Relaxed surfaces of CuSiInTe4 (I-4)

Miller indices refer to the conventional cell with roughly a = 6.0 Å, c = 12.1 Å. A slab's termination, or an adsorbate's site, needn't be the most stable one. Unless it was free, the lattice is the bulk crystal's, which may come from another functional.

A (101) slab (3 Cu, 3 In, 3 Si and 12 Te atoms), relaxed in r2SCAN+rVV10 with the first 9 atoms held:
21
Lattice="5.9213 0 0 -2.9607 6.6763 0 0 0 29.7296" pbc="T T F"
Cu 2.961 4.05 11.945
Te 1.269 2.14 12.477
In 2.961 0.056 13.272
Te -1.636 4.624 14.116
Si 0 2.738 14.599
Te 4.652 0.688 15.411
Te 1.636 3.498 16.391
Cu 2.961 1.425 17.252
Te -1.691 6.19 17.784
Te 1.188 4.757 7.175
Te 1.307 0.454 8.423
In 2.607 2.841 8.528
Si -0.031 5.41 9.269
Te -1.2 3.311 10.181
Te 1.628 6.146 11.04
In -0.013 4.082 18.647
Te 4.219 1.976 19.407
Si 0.047 0.189 19.934
Te 1.813 4.727 20.712
Cu 0.036 6.238 21.42
Te 1.145 1.012 21.975

A (110) slab (8 Cu, 8 In, 8 Si and 32 Te atoms), relaxed in r2SCAN+rVV10:
56
Lattice="8.374 0 0 0 11.9678 0 0 0 31.1658" pbc="T T F"
In 6.444 1.445 6.342
Te 4.854 10.692 7.265
Te 7.621 10.735 7.29
Te 2.149 7.22 8.808
Te 2.152 1.386 8.88
Te 6.387 7.399 9.096
Si 4.404 0.177 9.325
Cu 8.211 0.162 9.367
Te 6.228 1.846 9.515
Si 0.17 6.324 9.823
Cu 4.215 6.263 9.873
In 2.166 2.878 11.262
Te 3.883 10.586 11.28
Te 8.204 4.472 11.408
In 6.199 9.071 11.409
Te 0.2 10.543 11.432
Te 4.495 4.438 11.578
Te 6.341 1.496 13.239
Te 2.171 7.509 13.157
Cu 4.188 0.022 13.432
Cu 0.031 6.049 13.507
Si 0.007 11.966 13.511
Si 4.176 5.991 13.56
Te 2.055 1.497 13.703
Te 6.247 7.478 13.729
Te 4.439 10.52 15.548
In 6.275 2.988 15.609
Te 0.243 4.527 15.592
Te 3.935 4.536 15.617
In 2.099 8.971 15.556
Te 8.131 10.511 15.574
Te 2.127 1.494 17.437
Te 6.319 7.481 17.463
Si 4.198 0.007 17.606
Cu 8.343 0.065 17.658
Cu 4.186 6.006 17.733
Si 8.367 5.982 17.654
Te 2.033 7.48 17.927
Te 6.203 1.525 18.009
Te 3.879 10.422 19.587
Te 8.174 4.559 19.734
In 2.175 3.087 19.756
Te 0.17 10.456 19.758
Te 4.491 4.602 19.886
In 6.208 8.862 19.904
Cu 4.159 0.279 21.293
Si 8.204 0.34 21.343
Te 2.146 7.83 21.65
Cu 0.163 6.146 21.799
Si 3.97 6.161 21.841
Te 1.987 1.415 22.07
Te 6.222 7.37 22.286
Te 6.225 1.236 22.358
Te 3.52 4.708 23.901
Te 0.753 4.752 23.876
In 1.93 7.429 24.824

A (001) slab (6 Cu, 6 In, 6 Si and 24 Te atoms), relaxed in r2SCAN+rVV10 with the first 20 atoms held:
42
Lattice="8.374 0 0 0 8.374 0 0 0 30.7764" pbc="T T F"
In 2.094 2.094 11.639
In 6.281 6.281 11.639
Te 4.447 2.132 13.154
Te 8.114 2.055 13.154
Te 3.927 6.242 13.154
Te 0.26 6.319 13.154
Si 0 0 14.631
Cu 4.187 0 14.631
Cu 0 4.187 14.631
Si 4.187 4.187 14.631
Te 2.055 0.26 16.107
Te 2.132 3.927 16.107
Te 6.242 4.447 16.107
Te 6.319 8.114 16.107
In 6.281 2.094 17.622
In 2.094 6.281 17.622
Te 0.26 2.132 19.138
Te 3.927 2.055 19.138
Te 8.114 6.242 19.138
Te 4.447 6.319 19.138
Te 0.119 6.261 7.135
Te 4.056 6.299 7.134
Te 0.679 2.068 7.326
Te 3.492 2.116 7.327
Si 0.187 4.287 8.653
Cu 4.157 4.291 8.739
Cu 0.015 8.267 8.742
Si 3.986 8.272 8.655
Te 6.144 0.26 10.036
Te 6.404 3.926 10.035
Te 2.096 4.515 10.312
Te 2.08 8.044 10.314
Si 8.358 4.167 20.632
Si 4.169 8.353 20.631
Cu 8.343 0.011 20.664
Cu 4.159 4.199 20.663
Te 2.144 0.037 22.125
Te 6.185 0.138 22.132
Te 6.333 4.221 22.125
Te 2 4.326 22.132
In 4.009 2.201 23.545
In 8.203 6.388 23.545

A (001) slab (6 Cu, 6 In, 6 Si and 24 Te atoms), relaxed in r2SCAN+rVV10 with the first 20 atoms held:
42
Lattice="8.374 0 0 0 8.374 0 0 0 30.7764" pbc="T T F"
In 2.094 2.094 11.639
In 6.281 6.281 11.639
Te 4.447 2.132 13.154
Te 8.114 2.055 13.154
Te 3.927 6.242 13.154
Te 0.26 6.319 13.154
Si 0 0 14.631
Cu 4.187 0 14.631
Cu 0 4.187 14.631
Si 4.187 4.187 14.631
Te 2.055 0.26 16.107
Te 2.132 3.927 16.107
Te 6.242 4.447 16.107
Te 6.319 8.114 16.107
In 6.281 2.094 17.622
In 2.094 6.281 17.622
Te 0.26 2.132 19.138
Te 3.927 2.055 19.138
Te 8.114 6.242 19.138
Te 4.447 6.319 19.138
Te 0.308 6.244 7.098
Te 3.873 6.316 7.099
Te 0.687 2.06 7.298
Te 3.498 2.126 7.298
Si 0.223 4.278 8.641
Si 3.961 8.283 8.641
Cu 4.131 4.305 8.688
Cu 0.053 8.256 8.687
Te 6.168 0.229 9.958
Te 6.39 3.957 9.959
Te 2.111 4.519 10.315
Te 2.072 8.042 10.316
Si 8.355 4.164 20.644
Si 4.166 8.351 20.644
Cu 8.342 0.02 20.651
Cu 4.154 4.208 20.65
Te 2.134 0.023 22.124
Te 6.194 0.166 22.125
Te 6.321 4.209 22.122
Te 2.007 4.353 22.126
In 3.938 2.207 23.531
In 8.124 6.394 23.531

A (114) slab (5 Cu, 5 In, 5 Si and 20 Te atoms), relaxed in r2SCAN+rVV10 with the first 14 atoms held:
35
Lattice="8.374 0 0 4.187 10.2923 0 0 0 25.4364" pbc="T T F"
Te 8.634 9.552 10.918
Si 4.187 6.958 10.957
Cu 8.374 6.958 10.957
Te 3.927 9.488 10.963
Te 2.055 2.904 12.039
In 2.094 0.109 12.174
Te 6.319 2.482 12.341
Cu 4.187 3.551 13.391
Si 8.374 3.551 13.391
Te 4.447 6.145 13.353
Te 8.114 6.082 13.398
Te 10.429 9.79 14.473
In 10.468 6.994 14.608
Te 6.319 9.367 14.775
Te 6.346 0.091 7.197
Te 6.578 9.452 7.215
In 9.412 7.48 7.431
Te 8 2.272 8.067
Si 4.105 0.299 8.579
Cu 4.512 10.156 8.581
Te 3.587 2.718 8.737
Te 6.247 6.296 9.594
In 6.067 3.494 9.723
Te 10.526 6.001 9.841
Te 3.625 2.68 15.822
Te 8.318 2.704 15.822
In 5.931 4.192 15.848
Si 4.169 0.174 15.884
Cu 12.467 10.135 16.026
Si 4.136 8.023 17.239
Te 10.577 6.296 17.298
Te 6.174 6.403 17.586
Cu 8.407 7.557 17.553
Te 8.298 9.93 18.279
Te 4.118 9.992 18.626

A (114) slab (5 Cu, 5 In, 5 Si and 20 Te atoms), relaxed in r2SCAN+rVV10 with the first 14 atoms held:
35
Lattice="8.374 0 0 4.187 10.2923 0 0 0 25.4364" pbc="T T F"
Te 8.634 9.552 10.918
Si 4.187 6.958 10.957
Cu 8.374 6.958 10.957
Te 3.927 9.488 10.963
Te 2.055 2.904 12.039
In 2.094 0.109 12.174
Te 6.319 2.482 12.341
Cu 4.187 3.551 13.391
Si 8.374 3.551 13.391
Te 4.447 6.145 13.353
Te 8.114 6.082 13.398
Te 10.429 9.79 14.473
In 10.468 6.994 14.608
Te 6.319 9.367 14.775
Te 6.375 0.057 7.21
Te 6.561 9.476 7.221
In 9.332 7.558 7.531
Te 8.038 2.305 8.07
Si 4.117 0.306 8.573
Cu 4.485 10.159 8.575
Te 3.601 2.725 8.739
Te 6.251 6.288 9.604
In 6.094 3.482 9.713
Te 10.52 5.989 9.836
Te 3.629 2.693 15.816
Te 8.356 2.699 15.829
Si 4.181 0.179 15.904
In 5.952 4.175 15.887
Cu 12.486 10.128 16.031
Te 10.626 6.291 17.312
Si 4.167 8.033 17.307
Te 6.224 6.468 17.526
Cu 8.487 7.594 17.56
Te 8.432 9.977 18.287
Te 4.206 10.02 18.635
